Relaxed surfaces of HfTh2O6 (P-3m1)

Miller indices refer to the conventional cell with roughly a = 3.8 Å, c = 9.4 Å. A slab's termination, or an adsorbate's site, needn't be the most stable one. Unless it was free, the lattice is the bulk crystal's, which may come from another functional.

A (0001) slab (2 Hf, 12 O and 4 Th atoms), relaxed in r2SCAN with the first 8 atoms held:
18
Lattice="3.873 0 0 -1.9365 3.3541 0 0 0 32.4742" pbc="T T F"
O 0 2.236 12.201
O 0 0 13.723
Th 0 2.236 14.571
O 1.937 1.118 15.404
O 0 2.236 17.071
Th 1.937 1.118 17.904
O 0 0 18.751
O 1.937 1.118 20.273
O 0 2.236 7.857
Th 1.937 1.118 8.656
O 0 0 9.511
O 1.937 1.118 10.993
Hf 0 0 11.602
Hf 0 0 20.872
O 0 2.236 21.481
O 0 0 22.963
Th 0 2.236 23.819
O 1.937 1.118 24.617

A (01-11) slab (4 Hf, 24 O and 8 Th atoms), relaxed in r2SCAN with the first 18 atoms held:
36
Lattice="3.873 0 0 -1.9365 9.8493 0 0 0 26.7784" pbc="T T F"
O 0 0.202 10.964
O 0 6.66 11.003
O 1.937 3.132 11.092
Hf 1.937 1.142 11.812
Th 1.937 7.824 11.77
Th 0 4.31 11.854
O 0 9.002 12.533
O 1.937 5.474 12.622
O 0 2.082 12.661
O 1.937 1.345 14.117
O 0 4.274 14.245
O 1.937 7.802 14.157
Th 0 8.966 14.924
Hf 0 2.284 14.966
Th 1.937 5.452 15.008
O 0 0.295 15.687
O 1.937 3.224 15.815
O 0 6.616 15.775
O 1.937 5.514 7.875
O 0 1.933 7.967
O 0 8.963 8.02
Th 0 6.688 8.586
Th 1.937 3.164 8.676
Hf 0 0.057 8.886
O 1.937 7.829 9.43
O 0 4.295 9.467
O 1.937 1.026 9.646
O 0 2.401 17.133
O 1.937 5.447 17.348
O 0 8.981 17.312
Hf 1.937 3.37 17.892
Th 0 0.262 18.103
Th 0 6.588 18.192
O 1.937 1.494 18.811
O 0 4.313 18.758
O 1.937 7.762 18.903

A (01-12) slab (4 Hf, 24 O and 8 Th atoms), relaxed in r2SCAN with the first 14 atoms held:
36
Lattice="3.873 0 0 0 11.435 0 0 0 26.2519" pbc="T T F"
O 0 0.83 11.211
O 1.937 6.354 11.351
Hf 1.937 1.968 11.768
O 1.937 9.016 12.184
O 0 3.105 12.324
Th 0 10.347 12.601
O 1.937 0.254 13.009
O 0 5.649 13.243
Th 1.937 6.991 13.651
O 1.937 2.798 13.928
O 0 8.322 14.068
Hf 0 3.935 14.484
O 0 10.984 14.901
O 1.937 5.073 15.041
O 0 1.497 7.82
Th 1.937 2.871 8.274
O 0 4.122 8.551
O 1.937 10.407 8.699
Hf 0 0.034 9.267
O 0 7.109 9.492
O 1.937 1.231 9.733
Th 1.937 8.361 9.88
O 0 9.685 10.363
O 1.937 3.7 10.459
Th 0 5.068 10.808
Th 1.937 0.835 15.444
O 0 2.203 15.793
O 1.937 7.653 15.889
Th 0 8.977 16.372
O 0 4.672 16.519
O 1.937 10.229 16.76
Hf 1.937 5.869 16.985
O 0 6.931 17.553
O 1.937 1.781 17.701
Th 0 3.032 17.978
O 1.937 4.406 18.432
